Relaxed surfaces of WLu2Sc4N8 (Imm2)

Miller indices refer to the conventional cell with roughly a = 6.5 Å, b = 9.0 Å, c = 6.5 Å. A slab's termination, or an adsorbate's site, needn't be the most stable one. Unless it was free, the lattice is the bulk crystal's, which may come from another functional.

A (010) slab (6 Lu, 24 N, 12 Sc and 3 W atoms), relaxed in r2SCAN with the first 15 atoms held:
45
Lattice="6.4069 0 0 0 6.4081 0 0 0 26.8206" pbc="T T F"
Lu 3.202 0 12.165
N 4.666 1.743 12.165
N 1.772 1.771 12.165
W 3.148 3.204 12.165
Lu 6.393 3.204 12.165
N 1.772 4.638 12.165
N 4.666 4.665 12.165
N 3.224 3.204 14.221
N 3.204 0 14.438
Sc 4.805 1.604 14.406
N 0 3.204 14.438
Sc 4.805 4.804 14.406
Sc 1.601 1.6 14.47
Sc 1.601 4.808 14.47
N 0.02 0 14.655
Lu 3.203 0 7.565
Lu 6.4 3.204 7.566
N 1.404 1.405 7.734
N 5.003 1.404 7.734
N 1.404 5.003 7.734
N 5.003 5.005 7.734
W 6.397 0 7.955
N 0.003 0 9.815
N 3.2 0 9.856
Sc 1.641 1.64 9.864
Sc 4.769 1.639 9.901
N 0 3.204 9.856
Sc 1.641 4.768 9.864
Sc 4.769 4.77 9.901
N 3.207 3.204 10.102
Lu 3.206 0 16.705
N 4.97 1.44 16.723
N 1.456 1.454 16.717
Lu 6.399 3.204 16.705
N 1.456 4.954 16.717
N 4.97 4.968 16.723
W 6.388 0 16.764
N 0.013 0 18.774
Sc 1.66 1.658 18.881
Sc 4.752 1.658 18.897
N 0.006 3.204 18.95
Sc 1.66 4.751 18.881
Sc 4.752 4.75 18.897
N 3.212 0 18.95
N 3.215 3.204 19.112

A (101) slab (6 Lu, 24 N, 12 Sc and 3 W atoms), relaxed in r2SCAN with the first 15 atoms held:
45
Lattice="6.4178 0 0 0.0206 6.4178 0 0 0 26.8459" pbc="T T F"
Sc 3.233 0.021 12.191
N 1.446 1.461 12.204
N 4.958 1.464 12.191
Sc 6.407 3.185 12.191
N 1.451 4.983 12.191
N 4.973 4.977 12.204
W 0.048 6.39 12.151
N 0 0 14.257
Lu 4.826 1.597 14.446
N 3.209 0 14.456
Sc 1.586 1.582 14.453
N 0.01 3.209 14.456
Lu 1.621 4.812 14.455
Sc 4.851 4.837 14.453
N 3.219 3.21 14.695
N 4.59 1.834 7.621
N 1.806 4.626 7.645
Sc 0.065 3.235 7.662
Sc 3.203 6.363 7.662
N 1.76 1.825 7.797
N 4.608 4.664 7.797
W 3.238 3.19 7.899
N 3.233 3.195 9.79
Sc 1.603 1.593 9.913
Lu 4.86 1.563 9.901
N 0.014 3.211 9.895
Lu 1.597 4.836 9.922
Sc 4.84 4.819 9.913
N 3.227 6.414 9.895
N 0.027 6.411 10.143
N 1.756 1.755 16.699
N 4.654 1.769 16.74
Sc 0.015 3.214 16.72
W 3.226 3.202 16.714
N 1.777 4.656 16.738
N 4.678 4.667 16.699
Sc 3.224 6.413 16.72
N 3.209 0 18.838
Sc 1.53 1.528 18.819
N 0.01 3.209 18.838
N 3.219 3.209 18.805
Sc 4.906 4.892 18.819
Lu 4.832 1.591 18.97
Lu 1.606 4.828 18.968
N 6.417 0.001 19.193
